Relaxed structures: Rh(111) on ZrO2(−111) (baddeleyite structure)

The metal film is strained to fit the substrate, and the learned potential PET-MAD placed it. DFT then relaxed the substrate's upper half and the film's two nearest planes, with the rest of the film rigid.

The substrate's slab alone (72 O and 36 Zr atoms), relaxed in r2SCAN+rVV10:
108
Lattice="3.2547 6.5657 0 -17.0091 6.5657 0 0 0 27.8927" pbc="T T F"
O -15.281 8.137 5.5
O -8.527 8.137 5.5
O -1.772 8.138 5.5
O -2.052 2.448 5.938
O -12.307 9.013 5.938
O -5.552 9.013 5.938
O -10.285 5.801 6.017
O -3.531 5.801 6.017
O -13.785 12.367 6.017
Zr -0.043 1.498 6.373
O -6.641 3.634 6.358
O 0.113 3.634 6.358
Zr -10.298 8.064 6.373
Zr -3.543 8.064 6.373
O -10.141 10.199 6.358
Zr -8.654 4.407 6.643
Zr -1.899 4.407 6.643
Zr -12.154 10.973 6.643
O -14.039 6 6.698
O -7.284 6 6.698
O -0.529 6 6.698
Zr -3.656 1.501 6.938
Zr -12.073 5.115 6.913
Zr -5.319 5.115 6.913
Zr 1.436 5.115 6.913
Zr -13.91 8.067 6.938
Zr -7.156 8.067 6.938
O -3.859 3.671 7.44
O -14.113 10.236 7.44
O -7.359 10.236 7.44
O -11.909 7.091 7.634
O -5.155 7.091 7.634
O 1.6 7.091 7.634
O -15.879 8.015 7.989
O -9.124 8.015 7.989
O -2.369 8.016 7.989
O -8.408 4.09 8.623
O -1.653 4.09 8.623
O -11.908 10.656 8.623
O -12.359 4.805 9.001
O -5.605 4.805 9.001
O 1.15 4.805 9.001
O -3.384 1.708 9.226
O -13.639 8.273 9.226
O -6.884 8.273 9.226
Zr -3.63 3.917 9.546
Zr -13.884 10.483 9.546
Zr -7.13 10.483 9.546
O -10.166 5.962 9.634
O -3.412 5.962 9.634
O -13.666 12.528 9.634
Zr -12.134 6.855 9.808
Zr -5.38 6.855 9.808
Zr 1.375 6.855 9.808
Zr -15.62 7.52 9.969
Zr -8.865 7.52 9.969
Zr -2.111 7.52 9.969
O -0.581 1.872 10.137
O -10.835 8.438 10.137
O -4.08 8.438 10.137
Zr -7.132 3.922 10.245
Zr -0.378 3.922 10.245
Zr -10.632 10.488 10.245
O -14.091 6.104 10.552
O -7.337 6.104 10.552
O -0.582 6.104 10.552
O -5.141 3.013 10.78
O -15.396 9.578 10.78
O -8.641 9.578 10.78
O -9.097 3.739 11.163
O -2.342 3.739 11.163
O -12.597 10.305 11.163
O -11.868 6.373 11.793
O -5.114 6.373 11.793
O 1.641 6.373 11.793
O -15.835 7.287 12.14
O -9.08 7.287 12.14
O -2.325 7.287 12.14
O -6.887 4.152 12.352
O -0.132 4.152 12.352
O -10.386 10.717 12.352
Zr -5.42 2.703 12.861
Zr 1.335 2.703 12.861
Zr -13.833 6.318 12.851
Zr -7.079 6.318 12.851
Zr -0.324 6.318 12.851
Zr -8.92 9.269 12.861
O -3.456 1.82 13.087
Zr -8.843 3.414 13.143
Zr -2.088 3.414 13.143
O -13.711 8.385 13.087
O -6.956 8.385 13.087
Zr -12.342 9.98 13.143
O -4.1 4.186 13.422
Zr -10.692 6.323 13.407
Zr -3.937 6.323 13.407
Zr 2.817 6.323 13.407
O -14.355 10.751 13.422
O -7.6 10.751 13.422
O -0.452 2.013 13.759
O -10.706 8.579 13.759
O -3.951 8.579 13.759
O -8.689 5.374 13.851
O -1.935 5.374 13.851
O -12.189 11.94 13.851
O -12.464 6.25 14.286
O -5.71 6.25 14.286
O 1.045 6.25 14.286

The strained film alone (80 Rh atoms), relaxed in r2SCAN+rVV10:
80
Lattice="3.2547 6.5657 0 -17.0091 6.5657 0 0 0 27.8927" pbc="T T F"
Rh -1.648 2.528 16.604
Rh -4.362 3.184 16.604
Rh -7.076 3.841 16.604
Rh -9.79 4.497 16.604
Rh 0.342 4.497 16.604
Rh -12.504 5.154 16.604
Rh -2.372 5.154 16.604
Rh -5.086 5.81 16.604
Rh -7.8 6.467 16.604
Rh 2.332 6.467 16.604
Rh -10.514 7.124 16.604
Rh -0.382 7.124 16.604
Rh -13.228 7.78 16.604
Rh -3.097 7.78 16.604
Rh -15.943 8.437 16.604
Rh -5.811 8.437 16.604
Rh -8.525 9.093 16.604
Rh -11.239 9.75 16.604
Rh -13.953 10.406 16.604
Rh -11.963 12.376 16.604
Rh -0.477 1.438 18.712
Rh -3.191 2.095 18.712
Rh -5.905 2.751 18.712
Rh -8.619 3.408 18.712
Rh 1.513 3.408 18.712
Rh -1.201 4.064 18.712
Rh -3.915 4.721 18.712
Rh -6.629 5.377 18.712
Rh -9.344 6.034 18.712
Rh 0.788 6.034 18.712
Rh -12.058 6.69 18.712
Rh -1.926 6.69 18.712
Rh -14.772 7.347 18.712
Rh -4.64 7.347 18.712
Rh -7.354 8.004 18.712
Rh -10.068 8.66 18.712
Rh -12.782 9.317 18.712
Rh -8.079 10.63 18.712
Rh -10.793 11.286 18.712
Rh -13.507 11.943 18.712
Rh -2.022 1.002 20.805
Rh -0.032 2.972 20.805
Rh -2.746 3.628 20.805
Rh -5.46 4.285 20.805
Rh -8.175 4.941 20.805
Rh 1.957 4.941 20.805
Rh -10.889 5.598 20.805
Rh -0.757 5.598 20.805
Rh -13.603 6.255 20.805
Rh -3.471 6.255 20.805
Rh -16.317 6.911 20.805
Rh -6.185 6.911 20.805
Rh -8.899 7.568 20.805
Rh -11.613 8.224 20.805
Rh -1.481 8.224 20.805
Rh -14.327 8.881 20.805
Rh -4.195 8.881 20.805
Rh -6.909 9.537 20.805
Rh -9.623 10.194 20.805
Rh -12.338 10.851 20.805
Rh -1.6 2.534 22.993
Rh -4.314 3.191 22.993
Rh -7.028 3.847 22.993
Rh -9.742 4.504 22.993
Rh 0.39 4.504 22.993
Rh -12.456 5.16 22.993
Rh -2.325 5.16 22.993
Rh -5.039 5.817 22.993
Rh -7.753 6.473 22.993
Rh 2.379 6.473 22.993
Rh -10.467 7.13 22.993
Rh -0.335 7.13 22.993
Rh -13.181 7.787 22.993
Rh -3.049 7.787 22.993
Rh -15.895 8.443 22.993
Rh -5.763 8.443 22.993
Rh -8.477 9.1 22.993
Rh -11.191 9.756 22.993
Rh -13.905 10.413 22.993
Rh -11.916 12.383 22.993
